Relaxed surfaces of MgRhSn2 (Pnma)

Miller indices refer to the conventional cell with roughly a = 14.2 Å, b = 8.3 Å, c = 5.5 Å. A slab's termination, or an adsorbate's site, needn't be the most stable one. Unless it was free, the lattice is the bulk crystal's, which may come from another functional.

A (101) slab (24 Mg, 24 Rh and 48 Sn atoms), relaxed in r2SCAN:
96
Lattice="8.2249 0 0 0 15.702 0 0 0 28.5392" pbc="T T F"
Rh 6.169 14.475 7.513
Sn 4.53 0.923 7.656
Sn 7.807 0.923 7.656
Mg 6.169 7.653 7.722
Mg 6.169 11.806 7.672
Mg 6.169 3.671 7.861
Sn 0.401 5.699 7.93
Sn 3.712 5.699 7.93
Sn 0.466 9.74 8.023
Sn 3.646 9.74 8.023
Sn 0.408 13.664 7.95
Sn 3.704 13.664 7.95
Mg 2.056 2.829 8.491
Rh 2.056 15.667 8.81
Rh 2.056 7.624 9.02
Rh 2.056 11.84 9.094
Rh 6.169 9.756 9.49
Rh 6.169 5.819 9.698
Rh 6.169 1.844 9.899
Mg 6.169 14.592 10.062
Sn 4.416 7.768 10.25
Sn 7.921 7.768 10.25
Sn 4.418 3.891 10.305
Sn 7.919 3.891 10.305
Sn 4.456 11.698 10.3
Sn 7.881 11.698 10.3
Sn 0.352 0.929 10.64
Sn 3.76 0.929 10.64
Mg 2.056 13.867 10.92
Mg 2.056 5.835 11.125
Mg 2.056 9.799 11.051
Rh 2.056 2.908 11.366
Rh 6.169 12.719 12.185
Mg 6.169 9.775 12.264
Mg 6.169 5.852 12.406
Mg 6.169 1.902 12.62
Sn 4.496 14.764 12.817
Sn 7.841 14.764 12.817
Sn 0.384 7.847 13.122
Sn 3.729 7.847 13.122
Sn 0.394 3.991 13.228
Sn 3.719 3.991 13.228
Sn 0.377 11.816 13.177
Sn 3.735 11.816 13.177
Mg 2.056 1.114 13.512
Rh 2.056 13.851 13.771
Rh 2.056 9.805 13.959
Rh 2.056 5.913 14.11
Rh 6.169 7.951 14.43
Rh 6.169 4.059 14.58
Rh 6.169 0.014 14.768
Mg 6.169 12.751 15.027
Sn 4.506 9.874 15.311
Sn 7.831 9.874 15.311
Sn 4.49 2.049 15.362
Sn 7.847 2.049 15.362
Sn 4.496 6.018 15.417
Sn 7.841 6.018 15.417
Sn 0.384 14.803 15.722
Sn 3.729 14.803 15.722
Mg 2.056 11.963 15.919
Mg 2.056 8.012 16.133
Mg 2.056 4.09 16.275
Rh 2.056 1.146 16.354
Rh 6.169 10.957 17.174
Mg 6.169 8.029 17.414
Mg 6.169 4.065 17.488
Mg 6.169 15.7 17.619
Sn 4.464 12.935 17.899
Sn 7.873 12.935 17.899
Sn 0.344 2.167 18.239
Sn 3.769 2.167 18.239
Sn 0.306 9.974 18.235
Sn 3.807 9.974 18.235
Sn 0.304 6.097 18.289
Sn 3.809 6.097 18.289
Mg 2.056 14.974 18.477
Rh 2.056 12.021 18.64
Rh 2.056 8.046 18.841
Rh 2.056 4.109 19.049
Rh 6.169 2.025 19.445
Rh 6.169 6.241 19.519
Rh 6.169 13.9 19.73
Mg 6.169 11.036 20.048
Sn 4.579 4.124 20.516
Sn 7.759 4.124 20.516
Sn 4.521 0.2 20.589
Sn 7.817 0.2 20.589
Sn 4.513 8.165 20.61
Sn 7.824 8.165 20.61
Mg 2.056 10.194 20.678
Mg 2.056 6.211 20.817
Mg 2.056 2.058 20.867
Sn 0.418 12.942 20.883
Sn 3.695 12.942 20.883
Rh 2.056 15.091 21.026

A (210) slab (16 Mg, 16 Rh and 32 Sn atoms), relaxed in r2SCAN with the first 32 atoms held:
64
Lattice="5.3715 0 0 0 22.0974 0 0 0 23.8582" pbc="T T F"
Sn 0.009 2.534 9.887
Sn 2.676 13.583 9.887
Rh 1.457 0.222 9.961
Rh 1.229 11.27 9.961
Mg 1.437 5.341 10.413
Sn 1.358 8.603 10.42
Mg 1.249 16.389 10.413
Sn 1.328 19.652 10.42
Sn 4.014 7.371 10.664
Mg 3.935 10.634 10.67
Sn 4.043 18.42 10.664
Mg 4.123 21.683 10.67
Rh 4.143 4.704 11.122
Rh 3.914 15.753 11.122
Sn 2.695 2.392 11.196
Sn 5.362 13.441 11.196
Sn 1.328 0.055 12.662
Rh 5.209 8.823 12.689
Sn 1.358 11.103 12.662
Rh 2.848 19.872 12.689
Mg 5.239 2.895 13.14
Sn 0.009 6.167 13.146
Mg 2.819 13.944 13.14
Sn 2.676 17.216 13.146
Sn 2.695 4.881 13.429
Mg 2.553 8.154 13.435
Sn 5.362 15.93 13.429
Mg 0.133 19.203 13.435
Rh 2.524 2.225 13.886
Sn 4.014 10.994 13.913
Rh 0.162 13.274 13.886
Sn 4.043 22.043 13.913
Sn 1.231 5.069 6.985
Sn 1.455 16.118 6.985
Rh 5.265 2.777 7.384
Rh 2.792 13.826 7.384
Sn 5.333 0.163 7.503
Sn 2.724 11.211 7.503
Mg 2.566 2.029 7.804
Mg 2.797 7.701 7.776
Sn 0.119 9.714 7.826
Mg 0.12 13.078 7.804
Mg 5.261 18.75 7.776
Sn 2.567 20.763 7.826
Sn 3.941 4.906 8.362
Sn 4.117 15.955 8.362
Rh 0.143 7.104 8.501
Rh 2.543 18.152 8.501
Rh 1.522 6.381 15.35
Rh 1.163 17.429 15.35
Sn 0.023 8.604 15.461
Sn 2.663 19.653 15.461
Mg 1.359 0.363 16.015
Sn 1.408 3.734 15.994
Mg 4.178 5.771 16.007
Mg 1.327 11.412 16.015
Sn 1.277 14.782 15.994
Mg 3.879 16.82 16.007
Sn 4.011 2.202 16.335
Sn 4.047 13.251 16.335
Rh 3.949 10.622 16.409
Rh 4.108 21.671 16.409
Sn 2.64 8.348 16.93
Sn 0.046 19.397 16.93

A (201) slab (24 Mg, 24 Rh and 48 Sn atoms), relaxed in r2SCAN:
96
Lattice="8.2249 0 0 0 18.2514 0 0 0 27.3158" pbc="T T F"
Sn 0.347 9.877 7.587
Sn 3.765 9.877 7.587
Mg 6.169 2.631 7.745
Mg 6.169 11.893 7.792
Rh 6.169 5.342 8.186
Mg 2.056 1.804 8.27
Sn 0.401 4.315 8.32
Sn 3.711 4.315 8.32
Sn 0.474 13.63 8.502
Sn 3.638 13.63 8.502
Mg 6.169 15.633 8.66
Sn 4.449 7.258 8.828
Sn 7.889 7.258 8.828
Rh 6.169 0.117 8.968
Rh 6.169 9.419 9.043
Sn 0.406 17.353 9.019
Sn 3.706 17.353 9.019
Rh 2.056 11.401 9.078
Rh 2.056 5.999 9.681
Rh 2.056 15.458 10.02
Sn 4.49 1.876 10.101
Sn 7.847 1.876 10.101
Rh 6.169 13.296 10.087
Sn 4.469 11.172 10.239
Sn 7.868 11.172 10.239
Mg 2.056 8.916 10.314
Rh 2.056 0.648 10.711
Mg 6.169 4.623 10.653
Mg 2.056 3.699 11.236
Sn 4.428 15.009 11.17
Sn 7.909 15.009 11.17
Mg 2.056 12.924 11.45
Mg 6.169 8.599 11.573
Mg 6.169 17.669 11.563
Sn 0.374 6.551 11.722
Sn 3.739 6.551 11.722
Rh 6.169 2.276 12.268
Mg 2.056 16.699 12.393
Mg 6.169 12.462 12.696
Sn 0.418 1.164 12.855
Sn 3.694 1.164 12.855
Sn 0.408 10.357 12.924
Sn 3.704 10.357 12.924
Rh 6.169 6.204 13.071
Rh 2.056 8.176 13.09
Sn 4.483 4.082 13.34
Sn 7.854 4.082 13.34
Rh 6.169 15.296 13.251
Sn 0.371 14.17 13.976
Sn 3.741 14.17 13.976
Rh 2.056 2.955 14.065
Rh 6.169 10.075 14.226
Rh 2.056 12.047 14.245
Sn 4.521 7.894 14.392
Sn 7.817 7.894 14.392
Sn 4.531 17.087 14.461
Sn 7.807 17.087 14.461
Mg 2.056 5.789 14.62
Mg 6.169 1.552 14.923
Rh 2.056 15.976 15.047
Sn 4.486 11.7 15.594
Sn 7.851 11.7 15.594
Mg 2.056 9.652 15.743
Mg 2.056 0.583 15.752
Mg 6.169 5.327 15.866
Sn 0.315 3.243 16.146
Sn 3.797 3.243 16.146
Mg 6.169 14.552 16.08
Rh 6.169 17.603 16.605
Mg 2.056 13.629 16.663
Mg 6.169 9.336 17.002
Sn 0.356 7.079 17.077
Sn 3.756 7.079 17.077
Rh 2.056 4.955 17.229
Sn 0.378 16.375 17.215
Sn 3.735 16.375 17.215
Rh 6.169 2.794 17.296
Rh 6.169 12.252 17.635
Rh 6.169 6.85 18.238
Sn 4.519 0.898 18.297
Sn 7.818 0.898 18.297
Rh 2.056 8.833 18.273
Rh 2.056 18.135 18.348
Sn 0.336 10.994 18.487
Sn 3.776 10.994 18.487
Mg 2.056 2.618 18.656
Sn 4.587 4.621 18.813
Sn 7.75 4.621 18.813
Sn 4.514 13.937 18.996
Sn 7.824 13.937 18.996
Mg 6.169 16.447 19.046
Rh 2.056 12.909 19.13
Mg 2.056 6.358 19.524
Mg 2.056 15.62 19.571
Sn 4.459 8.375 19.729
Sn 7.878 8.375 19.729
